Relaxed point defects in InP (F-43m)

Each is one defect in a periodic cell, named by the atoms that it adds and removes. Nearby atoms may have rearranged, and its site needn't be the most stable one. Unless it was free, the lattice is the bulk crystal's, which may come from another functional.

One interstitial H atom (HIn27P27, charge +1), loosely relaxed in r2SCAN+rVV10:
55
Lattice="-8.8286 0 8.8286 0 8.8286 8.8286 -8.8286 8.8286 0" pbc="T T T"
In -5.906 5.897 0.019
In -0.151 3.143 3.089
In -5.845 8.767 3.07
P -4.397 4.395 4.395
P -10.275 10.262 4.391
P -7.377 7.316 4.45
In -5.907 0.035 5.907
In -11.781 5.901 5.889
In -5.859 5.864 5.878
In -8.812 8.823 5.915
In -2.936 8.787 5.877
In -11.753 11.769 5.867
In -5.867 11.75 5.921
P -7.391 4.436 7.33
P -10.282 13.225 7.343
P -4.412 7.336 7.357
P -10.333 7.386 7.362
P -13.242 10.341 7.356
P -7.353 10.295 7.374
In -5.847 3.084 8.782
In -8.826 5.938 8.8
In -5.882 8.817 8.826
In -0.128 8.77 8.786
In -11.795 8.861 8.845
In -8.83 11.772 8.839
In -2.984 11.754 8.802
In -11.766 14.694 8.805
H -15.225 9.428 9.346
P -10.305 4.413 10.229
P -16.073 10.143 10.189
P -13.247 7.355 10.316
P -7.361 7.362 10.301
P -10.302 10.303 10.309
P -4.428 10.297 10.296
P -7.364 13.239 10.307
P -13.224 13.265 10.33
P -10.337 16.15 10.32
In -11.767 5.881 11.755
In -5.867 5.936 11.768
In -8.832 8.837 11.771
In -2.976 8.825 11.757
In -11.764 11.771 11.78
In -5.897 11.772 11.769
In -8.836 14.702 11.774
P -10.286 7.331 13.228
P -7.367 10.304 13.241
P -16.124 13.241 13.249
P -13.218 10.3 13.27
P -10.317 13.251 13.254
P -13.255 16.215 13.275
In -8.844 11.771 14.697
In -17.645 14.712 14.711
P -10.329 10.302 16.16
P -13.258 13.265 16.194
P -16.204 16.184 16.191

One interstitial H atom (HIn27P27, charge -1), relaxed in r2SCAN+rVV10:
55
Lattice="-8.8286 0 8.8286 0 8.8286 8.8286 -8.8286 8.8286 0" pbc="T T T"
In -2.964 2.974 0.026
In -5.919 5.919 0.045
In -2.947 0.066 2.95
In -8.826 5.917 2.949
In -5.903 2.957 2.957
In -0.034 2.971 2.963
In -2.96 5.903 2.96
In -5.901 8.853 2.962
P -4.428 4.421 4.433
P -7.37 7.379 4.432
P -10.301 10.314 4.442
In -5.916 0.065 5.917
In -8.839 2.976 5.894
In -2.957 2.956 5.907
In -5.899 5.905 5.898
In -0.048 5.918 5.918
In -8.871 8.814 5.942
In -2.964 8.857 5.894
P -10.377 7.273 7.304
P -7.377 4.439 7.373
P -4.428 7.381 7.368
P -13.251 10.314 7.393
P -7.352 10.288 7.365
P -10.31 13.249 7.385
In -8.849 0.04 8.846
In -5.902 2.974 8.832
In -2.948 5.917 8.821
In -11.752 8.804 8.807
In -8.835 11.746 8.836
In -8.831 5.96 8.855
In -5.938 8.803 8.882
P -13.208 13.231 10.247
P -10.313 4.44 10.311
P -13.258 7.382 10.321
P -16.2 10.331 10.321
P -10.298 10.268 10.31
P -4.438 10.315 10.303
P -7.382 13.25 10.314
P -10.315 16.213 10.316
P -7.268 7.253 10.412
In -8.794 8.792 11.752
In -11.791 11.798 11.788
In -14.521 14.537 11.995
P -13.252 10.301 13.247
P -10.263 13.242 13.215
P -10.319 7.382 13.258
P -7.387 10.316 13.252
P -16.282 13.241 13.303
H -13.294 13.405 13.261
P -13.252 16.331 13.27
In -11.955 14.58 14.567
In -14.688 11.839 14.686
P -10.321 10.332 16.198
P -16.208 16.213 16.208
P -13.298 13.25 16.273

One interstitial N atom (In27NP27, charge -3), loosely relaxed in r2SCAN+rVV10:
55
Lattice="-8.8286 0 8.8286 0 8.8286 8.8286 -8.8286 8.8286 0" pbc="T T T"
In -2.944 2.947 0.035
In -5.895 5.889 0.043
In -2.937 0.049 2.941
In -8.781 5.89 2.935
In -5.887 8.796 2.942
In -0.034 2.95 2.951
P -4.415 4.409 4.417
P -7.365 7.366 4.421
P -10.286 10.289 4.427
In -5.892 0.05 5.892
In -8.799 2.952 5.881
In -5.891 5.894 5.893
In -0.046 5.888 5.897
In -2.942 8.798 5.887
In -11.768 11.767 5.896
In -8.837 8.817 5.964
P -10.39 7.263 7.269
P -7.295 10.347 7.3
P -7.368 4.42 7.368
P -4.418 7.365 7.368
P -13.236 10.288 7.376
P -10.287 13.228 7.376
In -8.828 0.013 8.829
In -5.886 2.948 8.797
In -2.933 5.892 8.788
In -8.827 5.976 8.833
In -11.695 8.817 8.822
In -5.965 8.813 8.842
In -8.83 11.689 8.83
P -13.23 13.248 10.125
P -10.289 4.419 10.293
P -13.239 7.364 10.291
P -16.182 10.304 10.309
P -4.422 10.288 10.288
P -7.371 13.226 10.285
P -10.296 16.186 10.303
P -7.259 7.255 10.403
P -10.36 10.348 10.365
In -8.82 8.814 11.696
In -11.769 5.894 11.766
In -5.893 11.767 11.765
In -11.981 11.982 11.976
In -14.488 14.496 12.002
P -10.293 7.362 13.241
P -13.242 10.123 13.241
P -7.372 10.29 13.236
N -13.242 13.22 13.249
P -10.127 13.251 13.225
P -13.241 16.37 13.248
P -16.358 13.244 13.265
In -14.505 11.975 14.513
In -11.995 14.5 14.494
P -10.304 10.305 16.181
P -16.186 16.184 16.189
P -13.256 13.247 16.364

One interstitial N atom (In27NP27, charge -1), loosely relaxed in r2SCAN+rVV10:
55
Lattice="-8.8286 0 8.8286 0 8.8286 8.8286 -8.8286 8.8286 0" pbc="T T T"
In -5.907 5.938 0.067
In -0.295 0.03 0.284
In -5.916 3.008 2.996
In -5.886 8.794 2.979
In -8.918 11.691 2.959
P -7.371 7.316 4.439
P -10.398 10.217 4.414
P -4.368 4.416 4.451
In -8.885 2.971 5.934
In -5.864 5.872 5.908
In -8.867 8.802 5.884
In -11.672 11.828 5.947
In -6.232 0.211 6.296
P -10.062 13.362 7.179
P -10.318 7.285 7.347
P -7.357 10.262 7.329
P -7.337 4.377 7.385
P -4.372 7.325 7.373
P -13.153 10.25 7.354
In -11.634 14.629 8.714
In -8.83 5.859 8.838
In -5.887 8.805 8.815
In -14.728 11.637 8.789
In -8.836 11.808 8.762
In -3.053 11.819 8.845
In -11.731 8.777 8.868
P -13.076 13.011 10.094
P -10.318 4.384 10.306
P -7.3 7.275 10.28
P -10.191 10.241 10.276
P -4.503 10.328 10.324
P -7.391 13.248 10.326
P -13.188 7.33 10.376
P -16.216 10.25 10.35
P -10.545 16.138 10.492
In -14.611 14.407 11.448
In -8.715 8.811 11.789
In -11.699 11.663 11.757
In -8.875 14.705 11.791
In -11.671 5.895 11.853
In -3.276 8.782 11.937
P -16.085 13.075 13.077
P -13.515 15.839 13.173
P -10.122 7.326 13.297
P -13.169 10.217 13.259
P -7.389 10.381 13.303
P -10.33 13.199 13.254
N -14.876 16.094 14.041
In -16.888 15.035 14.432
In -11.673 8.765 14.74
In -14.678 11.711 14.688
In -11.819 14.691 14.671
P -13.328 13.277 16.189
P -10.361 10.328 16.264
P -16.407 16.277 16.58

One interstitial N atom (In27NP27, charge +1), loosely relaxed in r2SCAN+rVV10:
55
Lattice="-8.8286 0 8.8286 0 8.8286 8.8286 -8.8286 8.8286 0" pbc="T T T"
In -2.913 5.804 2.925
In -5.859 8.755 2.93
In -8.883 11.543 2.888
P -4.414 4.385 4.418
P -7.358 7.325 4.414
P -10.366 10.2 4.475
In -8.793 14.573 5.788
In -5.902 1.006 5.883
In -5.888 5.869 5.887
In -8.843 8.753 5.912
In -2.927 8.755 5.866
In -5.884 11.659 5.891
In -11.658 11.878 5.897
P -7.358 4.389 7.364
P -10.31 7.269 7.386
P -4.413 7.322 7.36
P -7.375 10.217 7.377
P -10.234 13.293 7.42
P -13.067 10.502 7.537
In -5.912 8.753 8.843
In -8.823 11.713 8.827
In -8.851 5.807 8.865
In -11.748 8.739 8.858
In -2.887 11.547 8.888
In -14.704 11.884 8.947
In -11.737 14.767 8.866
P -16.124 10.202 10.235
P -7.422 13.312 10.222
P -10.298 4.279 10.306
P -13.22 7.265 10.293
P -7.366 7.267 10.325
P -10.293 10.257 10.312
P -10.304 16.302 10.298
P -4.479 10.209 10.367
P -13.182 13.298 10.374
In -5.901 11.896 11.65
In -8.87 14.776 11.733
In -8.842 8.732 11.765
In -11.776 11.716 11.782
In -14.811 14.583 11.814
In -11.986 17.567 11.978
P -7.551 10.533 13.06
P -10.281 7.262 13.238
P -13.223 10.218 13.231
P -16.238 12.998 13.19
P -10.383 13.316 13.186
P -13.601 15.932 13.606
In -8.959 11.901 14.71
N -14.753 16.529 14.687
In -11.811 14.599 14.831
P -15.836 15.922 15.83
P -10.234 10.207 16.132
P -13.185 13.005 16.246
In -17.449 17.559 17.448
In -14.604 14.593 17.622

One interstitial N atom (In27NP27, charge -2, atomic moments summing to 0.7 μB), loosely relaxed in r2SCAN+rVV10:
55
Lattice="-8.8286 0 8.8286 0 8.8286 8.8286 -8.8286 8.8286 0" pbc="T T T"
In -2.944 2.955 0.01
In -5.905 5.886 0.024
In -2.927 0.083 2.929
In -0.007 2.953 2.95
In -8.812 5.885 2.928
In -2.938 5.878 2.939
In -5.903 8.763 2.93
P -4.414 4.404 4.417
P -7.376 7.34 4.425
P -10.273 10.308 4.431
In -5.903 0.082 5.902
In -8.825 2.956 5.882
In -5.891 5.879 5.893
In -8.835 8.818 5.948
In -2.927 8.765 5.902
In -11.764 11.774 5.896
In -8.848 14.713 5.905
P -10.373 7.283 7.284
P -7.304 10.337 7.31
P -7.371 4.412 7.37
P -4.422 7.343 7.377
P -13.23 10.306 7.385
P -10.285 13.233 7.373
In -8.829 0.016 8.831
In -5.885 2.953 8.818
In -2.924 5.886 8.808
In -8.827 5.964 8.832
In -11.712 8.817 8.823
In -5.947 8.816 8.84
In -8.829 11.705 8.832
P -13.222 13.244 10.19
P -10.285 4.412 10.292
P -13.234 7.342 10.286
P -16.176 10.298 10.312
P -4.425 10.308 10.276
P -7.372 13.234 10.29
P -10.301 16.197 10.303
P -7.275 7.275 10.385
P -10.352 10.336 10.355
In -8.82 8.815 11.712
In -5.894 11.774 11.765
In -11.956 11.882 11.949
In -14.505 14.576 11.977
P -10.281 7.34 13.237
P -13.244 10.096 13.245
P -7.384 10.309 13.233
N -13.241 13.247 13.247
P -10.2 13.248 13.223
P -13.242 16.407 13.245
P -16.287 13.244 13.268
In -14.532 11.881 14.54
In -11.979 14.582 14.516
P -10.308 10.298 16.179
P -16.185 16.196 16.188
P -13.264 13.248 16.299

One interstitial N atom (In27NP27, atomic moments summing to 0.6 μB), loosely relaxed in r2SCAN+rVV10:
55
Lattice="-8.8286 0 8.8286 0 8.8286 8.8286 -8.8286 8.8286 0" pbc="T T T"
In -2.972 2.967 0.019
In -8.994 8.82 0.174
In -5.902 2.98 2.946
In -3 0.082 3.024
In -2.94 5.891 2.957
In -5.901 8.816 2.952
In -8.82 11.791 2.98
P -4.418 4.416 4.428
P -7.368 7.334 4.425
P -10.288 10.323 4.45
In -2.945 2.964 5.903
In -5.893 5.879 5.902
In -8.833 8.816 5.892
In -2.94 8.818 5.912
In -5.881 11.757 5.888
In -6.192 0.152 6.124
P -10.297 7.308 7.341
P -13.23 10.26 7.339
P -7.354 4.381 7.369
P -4.412 7.335 7.378
P -7.35 10.274 7.365
P -10.277 13.239 7.359
In -8.821 5.87 8.842
In -11.783 8.776 8.814
In -5.877 8.817 8.846
In -14.736 11.687 8.803
In -8.831 11.749 8.831
In -11.769 14.683 8.832
P -13.204 13.095 10.22
P -10.3 4.409 10.321
P -13.255 7.339 10.31
P -7.322 7.313 10.316
P -10.276 10.222 10.276
P -16.219 10.283 10.333
P -4.439 10.321 10.315
P -7.364 13.243 10.281
P -10.424 16.147 10.425
In -14.698 14.534 11.647
In -8.812 8.78 11.785
In -11.75 11.685 11.755
In -8.828 14.696 11.772
P -13.067 15.886 13.078
P -7.39 10.322 13.218
P -10.235 13.122 13.207
P -10.293 7.341 13.27
P -13.242 10.267 13.255
P -16.165 13.243 13.259
N -14.341 16.03 14.09
In -11.647 14.54 14.72
In -17.61 14.739 14.737
In -8.83 11.729 14.752
P -10.329 10.292 16.236
P -13.257 13.244 16.187
P -16.372 16.215 16.379
In -14.736 14.746 17.629

One interstitial Cl atom (ClIn27P27, charge -1), relaxed in r2SCAN+rVV10:
55
Lattice="-8.8286 0 8.8286 0 8.8286 8.8286 -8.8286 8.8286 0" pbc="T T T"
In -2.944 2.941 0.025
In -5.891 5.887 0.028
In -2.939 0.031 2.943
In -0.022 2.943 2.948
In -8.798 5.888 2.939
In -5.885 8.806 2.944
P -4.415 4.416 4.416
P -7.359 7.356 4.419
P -10.298 10.297 4.422
In -5.889 0.033 5.892
In -8.81 2.943 5.885
In -11.751 5.915 5.909
In -5.891 5.893 5.894
In -0.03 5.887 5.893
In -8.834 8.824 5.884
In -2.941 8.808 5.887
In -5.922 11.737 5.926
In -11.771 11.773 5.889
P -7.359 4.411 7.36
P -10.281 7.366 7.379
P -4.414 7.356 7.362
P -13.239 10.299 7.362
P -7.383 10.261 7.387
P -10.297 13.234 7.363
In -8.827 0.004 8.831
In -5.886 2.944 8.808
In -8.829 5.88 8.831
In -2.936 5.889 8.803
In -11.776 8.826 8.824
In -5.882 8.823 8.836
In -8.83 11.769 8.83
P -13.235 13.241 10.187
P -10.297 4.41 10.301
P -13.24 7.355 10.299
P -7.375 7.365 10.287
P -16.182 10.298 10.307
P -10.275 10.264 10.277
P -4.418 10.295 10.302
P -7.359 13.232 10.298
P -10.298 16.182 10.304
In -11.738 11.743 11.733
In -11.767 5.892 11.767
In -5.906 5.916 11.755
In -8.824 8.825 11.777
In -5.889 11.771 11.77
P -10.297 7.355 13.243
P -13.242 10.189 13.244
P -7.359 10.297 13.242
Cl -13.246 13.244 13.245
P -10.188 13.242 13.235
P -13.241 16.306 13.248
P -16.298 13.238 13.256
P -10.301 10.297 16.186
P -16.184 16.181 16.187
P -13.249 13.238 16.303

One interstitial Cl atom (ClIn27P27, charge +1), loosely relaxed in r2SCAN+rVV10:
55
Lattice="-8.8286 0 8.8286 0 8.8286 8.8286 -8.8286 8.8286 0" pbc="T T T"
In -2.969 0.249 2.971
In -5.911 2.993 2.955
In -2.95 5.87 2.952
In -5.912 8.806 2.965
P -4.436 4.417 4.433
P -7.378 7.325 4.431
P -10.272 10.36 4.484
In -2.963 2.993 5.911
In -11.532 5.708 5.858
In -5.914 5.868 5.912
In -8.82 8.819 5.897
In -2.966 8.81 5.911
In -6.375 0.442 6.374
P -10.276 7.315 7.344
P -7.341 10.307 7.338
P -7.363 4.349 7.368
P -4.431 7.326 7.376
P -13.202 10.291 7.402
P -10.273 13.24 7.363
In -8.827 5.841 8.834
In -14.705 5.895 8.819
In -11.778 8.741 8.835
In -5.899 8.822 8.814
In -8.831 11.737 8.822
In -11.785 14.673 8.809
In -14.753 11.7 8.853
In -9.054 17.633 9.057
P -13.181 13.068 10.207
P -10.309 4.398 10.315
P -13.261 7.332 10.324
P -7.337 7.32 10.281
P -10.268 10.208 10.267
P -16.241 10.263 10.349
P -4.48 10.356 10.272
P -7.367 13.237 10.267
P -10.482 16.1 10.482
In -5.849 5.719 11.539
In -11.75 11.653 11.749
In -8.835 8.745 11.776
In -17.64 11.814 11.811
In -8.81 14.673 11.78
P -12.78 15.798 12.793
P -13.249 10.262 13.248
P -7.396 10.292 13.201
P -10.201 13.065 13.18
P -16.139 13.285 13.227
P -10.322 7.337 13.261
Cl -14.322 15.932 14.34
In -8.821 5.903 14.71
In -14.695 11.783 14.693
In -8.847 11.701 14.751
P -13.217 13.273 16.144
P -10.341 10.262 16.239
P -16.407 16.196 16.414
In -11.8 11.807 17.643

One interstitial Cl atom (ClIn27P27, atomic moments summing to 0.5 μB), loosely relaxed in r2SCAN+rVV10:
55
Lattice="-8.8286 0 8.8286 0 8.8286 8.8286 -8.8286 8.8286 0" pbc="T T T"
In -5.895 2.971 2.944
In -5.91 8.807 2.946
In -2.977 0.219 2.976
P -4.406 4.417 4.408
P -7.37 7.324 4.418
P -10.253 10.355 4.452
In -2.944 2.971 5.895
In -11.567 5.735 5.86
In -5.891 5.869 5.889
In -8.816 8.819 5.885
In -2.948 8.807 5.908
In -8.839 14.69 5.884
In -6.625 0.6 6.628
P -7.343 4.375 7.348
P -10.271 7.321 7.339
P -13.163 10.257 7.325
P -7.341 10.306 7.341
P -4.419 7.325 7.369
P -10.295 13.219 7.368
In -8.804 5.852 8.81
In -11.774 8.777 8.81
In -5.887 8.82 8.814
In -14.721 11.668 8.783
In -8.835 11.739 8.833
In -11.795 14.66 8.821
In -5.884 14.692 8.836
In -9.047 17.599 9.047
P -13.209 13.07 10.214
P -10.29 4.407 10.297
P -13.253 7.337 10.299
P -7.332 7.321 10.277
P -10.276 10.215 10.28
P -16.229 10.259 10.322
P -4.45 10.355 10.254
P -7.369 13.22 10.296
P -10.486 16.095 10.485
In -5.849 5.739 11.571
In -11.762 5.886 11.761
In -8.809 8.776 11.774
In -11.749 11.675 11.753
In -17.619 11.803 11.782
In -8.824 14.661 11.792
P -12.881 15.852 12.892
P -13.244 10.257 13.244
P -7.32 10.252 13.164
P -10.209 13.069 13.214
P -16.142 13.274 13.225
P -10.299 7.337 13.253
Cl -14.411 16.059 14.411
In -8.777 11.668 14.721
In -14.691 11.78 14.692
P -13.22 13.269 16.149
P -10.32 10.258 16.228
P -16.445 16.08 16.442
In -11.773 11.802 17.623

One interstitial F atom (FIn27P27, charge +1), loosely relaxed in r2SCAN+rVV10:
55
Lattice="-8.8286 0 8.8286 0 8.8286 8.8286 -8.8286 8.8286 0" pbc="T T T"
F -7.33 9.471 2.471
In -2.912 0.026 2.927
In -8.785 5.887 2.939
In -5.883 2.927 2.956
In -3.016 5.904 2.958
In -5.556 8.431 3.337
P -10.227 10.304 4.371
P -4.411 4.37 4.451
P -7.317 7.179 4.583
In -5.873 0.011 5.871
In -8.782 8.837 5.871
In -2.979 8.812 5.894
In -11.707 11.744 5.872
In -5.944 11.782 5.865
In -5.862 5.717 6.058
P -10.284 7.365 7.323
P -13.184 10.266 7.341
P -4.405 7.318 7.397
P -7.336 10.287 7.364
P -10.275 13.234 7.359
P -7.387 4.282 7.495
In -8.843 5.915 8.825
In -11.715 8.83 8.828
In -5.879 8.816 8.843
In -8.812 11.765 8.824
In -3.035 11.798 8.79
In -5.954 14.708 8.8
In -14.528 11.759 8.863
In -11.702 14.728 8.854
P -16.495 10.588 10.029
P -10.447 4.517 10.227
P -13.27 7.355 10.235
P -7.361 7.349 10.303
P -10.272 10.29 10.306
P -4.414 10.297 10.3
P -7.345 13.22 10.306
P -13.172 13.269 10.345
P -10.232 16.217 10.309
In -8.991 3.165 11.734
In -5.87 5.912 11.77
In -8.825 8.817 11.784
In -11.711 11.769 11.778
P -10.337 7.358 13.234
P -16.202 13.269 13.206
P -10.279 13.265 13.248
P -13.22 16.211 13.224
P -13.232 10.339 13.252
P -7.365 10.292 13.252
In -8.847 5.896 14.693
In -8.835 11.773 14.703
In -11.777 14.733 14.699
P -10.403 10.353 16.117
P -13.299 13.277 16.133
P -16.204 16.207 16.148
In -8.953 8.838 17.484

One interstitial F atom (FIn27P27, atomic moments summing to 0.6 μB), relaxed in r2SCAN+rVV10:
55
Lattice="-8.8286 0 8.8286 0 8.8286 8.8286 -8.8286 8.8286 0" pbc="T T T"
In -5.959 8.896 2.979
In -8.741 11.682 2.995
P -4.411 4.394 4.372
P -7.356 7.266 4.38
P -10.375 10.275 4.383
F -7.364 10.295 4.376
In -8.753 8.903 5.774
In -5.964 11.697 5.772
In -2.962 2.936 5.853
In -5.884 5.86 5.852
P -7.361 4.395 7.327
P -4.416 7.337 7.321
P -10.271 7.358 7.297
P -13.233 10.268 7.329
P -10.3 13.218 7.321
P -7.359 10.283 7.395
In -5.881 2.935 8.775
In -8.866 5.869 8.798
In -2.944 5.877 8.794
In -11.767 8.787 8.795
In -5.885 8.82 8.81
In -8.832 11.77 8.813
P -16.184 10.275 10.189
P -10.259 4.347 10.305
P -7.363 7.33 10.258
P -13.264 7.356 10.291
P -10.304 10.273 10.262
P -4.409 10.283 10.262
P -13.241 13.217 10.269
P -7.349 13.229 10.262
P -10.299 16.164 10.267
In -11.767 5.868 11.699
In -5.878 5.902 11.731
In -8.83 8.815 11.734
In -2.961 8.817 11.733
In -11.751 11.767 11.737
In -5.885 11.761 11.733
In -8.832 14.692 11.734
P -10.307 7.331 13.2
P -13.176 10.28 13.203
P -7.353 10.272 13.209
P -10.301 13.226 13.216
P -16.181 13.305 13.209
P -13.231 16.157 13.216
In -8.834 5.899 14.682
In -11.758 8.819 14.677
In -5.88 8.812 14.681
In -8.829 11.758 14.682
In -11.771 14.703 14.714
P -13.271 13.185 16.117
P -10.307 10.281 16.155
P -16.176 16.155 16.158
In -8.832 8.814 17.603
In -11.77 11.797 17.624
In -14.675 14.701 17.619

One interstitial F atom (FIn64P64, charge -1), relaxed in r2SCAN+rVV10:
129
Lattice="-11.7714 0 11.7714 0 11.7714 11.7714 -11.7714 11.7714 0" pbc="T T T"
In -5.883 5.884 0.022
In -8.834 8.833 0.024
In -2.946 0 2.946
P -4.411 4.412 4.411
P -7.358 7.357 4.414
P -10.302 10.304 4.412
P -13.242 13.244 4.415
In -5.88 0.029 5.881
In -5.884 5.885 5.884
In -0.023 5.884 5.884
In -14.691 8.834 5.88
In -8.831 8.832 5.884
In -11.773 11.775 5.891
In -14.713 14.716 5.891
In -8.833 14.696 5.883
P -7.357 4.414 7.358
P -10.301 7.357 7.357
P -4.413 7.357 7.358
P -13.239 10.31 7.362
P -7.357 10.301 7.358
P -16.175 13.249 7.363
P -10.309 13.24 7.362
P -13.247 16.176 7.363
In -8.834 0.029 8.834
In -14.693 5.884 8.831
In -8.831 5.886 8.831
In -11.774 8.832 8.83
In -5.884 8.832 8.831
In -0.024 8.834 8.834
In -14.732 11.755 8.848
In -8.831 11.775 8.831
In -17.655 14.715 8.831
In -11.759 14.727 8.848
In -5.883 14.697 8.831
In -14.713 17.656 8.832
P -10.304 4.413 10.304
P -13.24 7.363 10.309
P -7.357 7.357 10.302
P -16.223 10.264 10.263
P -10.304 10.303 10.304
P -4.412 10.305 10.303
P -19.124 13.249 10.312
P -13.245 13.24 10.296
P -7.362 13.24 10.308
P -16.182 16.182 10.305
P -10.272 16.213 10.272
P -13.248 19.124 10.312
In -11.768 0 11.768
In -14.717 2.95 11.768
In -11.773 5.896 11.772
In -8.831 8.833 11.774
In -14.731 8.85 11.755
In -17.639 11.755 11.754
In -11.778 11.777 11.778
In -5.892 11.776 11.772
In -20.595 14.717 11.773
In -14.71 14.708 11.777
In -8.848 14.728 11.759
In -11.759 17.639 11.758
In -17.655 17.656 11.774
In -14.714 20.598 11.772
P -13.243 4.417 13.243
P -16.177 7.363 13.246
P -10.309 7.363 13.24
P -19.124 10.31 13.247
P -13.243 10.294 13.243
P -7.362 10.31 13.239
P -22.071 13.244 13.244
P -16.191 13.24 13.242
P -10.296 13.24 13.245
P -4.414 13.244 13.243
P -19.124 16.177 13.24
P -13.243 16.187 13.243
P -7.363 16.176 13.247
P -16.175 19.124 13.239
P -10.311 19.123 13.248
P -13.242 22.073 13.243
In -11.769 2.95 14.717
In -14.714 5.895 14.714
In -8.833 5.885 14.693
In -17.656 8.832 14.713
In -5.881 8.835 14.691
In -11.756 8.85 14.731
In -20.594 11.775 14.714
In -14.708 11.777 14.708
In -8.848 11.756 14.731
In -17.639 14.728 14.727
In -11.778 14.708 14.709
In -5.891 14.716 14.713
In -14.729 17.639 14.728
In -8.831 17.656 14.713
In -11.772 20.597 14.713
P -19.127 19.13 16.107
P -13.246 7.362 16.178
P -16.182 10.303 16.183
P -10.264 10.264 16.223
P -19.124 13.24 16.178
P -13.242 13.24 16.191
P -7.363 13.249 16.175
P -22.07 16.188 16.188
P -16.216 16.214 16.215
P -10.304 16.181 16.181
P -13.238 19.123 16.175
P -16.187 22.071 16.188
In -11.755 11.756 17.639
In -14.727 14.729 17.638
In -14.713 8.832 17.656
In -17.655 11.775 17.655
In -8.831 14.715 17.655
In -17.731 17.734 17.729
In -11.774 17.656 17.655
In -20.518 20.523 17.74
P -13.247 10.31 19.125
P -16.177 13.24 19.124
P -10.311 13.249 19.124
P -19.13 16.113 19.129
P -13.24 16.177 19.124
P -22.151 19.129 19.131
F -19.129 19.142 19.131
P -16.107 19.129 19.125
P -19.129 22.16 19.129
In -20.53 17.733 20.529
In -17.742 20.521 20.516
In -14.714 11.776 20.594
In -11.773 14.717 20.594
P -13.243 13.244 22.072
P -16.188 16.189 22.07
P -22.07 22.071 22.07
P -19.132 19.128 22.151

One interstitial Be atom (BeIn27P27, charge +2), relaxed in r2SCAN+rVV10:
55
Lattice="-8.8286 0 8.8286 0 8.8286 8.8286 -8.8286 8.8286 0" pbc="T T T"
In -5.906 5.916 0.013
In -0.043 0.039 0.056
In -2.901 0.017 2.905
In -5.872 2.948 2.945
In -5.879 8.768 2.927
In -2.941 5.886 2.953
P -4.398 4.401 4.405
P -7.344 7.314 4.404
P -10.276 10.295 4.424
In -5.905 0.007 5.906
In -2.937 2.949 5.874
In -11.525 5.854 5.863
In -5.873 5.86 5.877
In -8.805 8.792 5.851
In -2.912 8.772 5.886
In -5.873 11.519 5.879
P -7.341 4.381 7.336
P -4.398 7.321 7.344
P -13.213 10.269 7.325
P -10.263 13.217 7.327
P -10.261 7.37 7.378
P -7.383 10.238 7.383
In -11.74 2.937 8.823
In -5.877 2.9 8.776
In -8.797 5.856 8.792
In -11.772 8.829 8.826
In -5.85 8.798 8.803
In -8.828 11.768 8.827
In -11.737 14.691 8.781
P -13.193 13.174 10.222
P -10.283 4.436 10.295
P -13.216 7.332 10.281
P -7.387 7.379 10.255
P -16.145 10.294 10.314
P -10.295 10.287 10.282
P -4.421 10.292 10.283
P -7.326 13.211 10.271
P -10.307 16.137 10.314
In -5.866 5.872 11.518
In -8.81 2.934 11.742
In -8.784 14.683 11.742
In -8.837 8.842 11.764
In -11.77 11.742 11.754
P -10.267 7.335 13.223
P -13.193 10.209 13.203
P -7.325 10.266 13.214
P -10.229 13.162 13.19
P -16.016 13.3 13.327
P -13.289 16.022 13.293
Be -14.307 14.357 14.293
In -8.826 5.922 14.742
In -8.783 11.722 14.704
P -13.324 13.3 16.025
P -10.307 10.294 16.164
P -16.211 16.225 16.227

One interstitial Be atom (BeIn27P27), relaxed in r2SCAN+rVV10:
55
Lattice="-8.8286 0 8.8286 0 8.8286 8.8286 -8.8286 8.8286 0" pbc="T T T"
In -5.865 5.873 0.115
In -5.873 2.954 2.937
In -2.946 5.886 2.943
In -8.797 11.761 2.98
P -4.425 4.432 4.421
P -7.367 7.376 4.407
P -10.334 10.296 4.392
In -5.89 0.123 5.884
In -8.842 2.955 5.903
In -2.942 2.957 5.871
In -11.665 5.876 5.907
In -5.896 5.921 5.881
In -0.12 5.887 5.873
In -8.848 8.862 5.859
In -5.881 11.671 5.894
P -7.356 4.432 7.351
P -10.283 7.389 7.372
P -4.416 7.371 7.359
P -13.229 10.339 7.374
P -7.378 10.287 7.375
P -10.331 13.238 7.378
In -5.906 2.956 8.833
In -8.835 5.888 8.827
In -2.931 5.927 8.843
In -11.778 8.846 8.827
In -5.861 8.863 8.84
In -2.937 11.741 8.841
In -8.833 11.791 8.828
P -10.29 4.418 10.315
P -13.23 7.388 10.324
P -7.377 7.391 10.274
P -16.211 10.296 10.271
P -10.304 10.312 10.3
P -4.392 10.281 10.345
P -13.228 13.239 10.269
P -7.38 13.237 10.329
P -10.304 16.232 10.299
In -5.907 5.885 11.652
In -8.832 8.847 11.772
In -14.743 8.863 11.757
In -11.777 11.793 11.769
In -8.852 14.754 11.754
In -11.842 17.523 11.868
P -10.327 7.391 13.229
P -13.227 10.288 13.226
P -7.379 10.338 13.227
P -10.278 13.237 13.225
P -16.099 13.331 13.333
P -13.447 15.98 13.443
In -11.764 8.862 14.743
Be -14.719 14.625 14.717
P -15.985 15.982 15.993
P -13.288 13.286 16.144
P -10.262 10.282 16.214
In -17.567 17.525 17.589
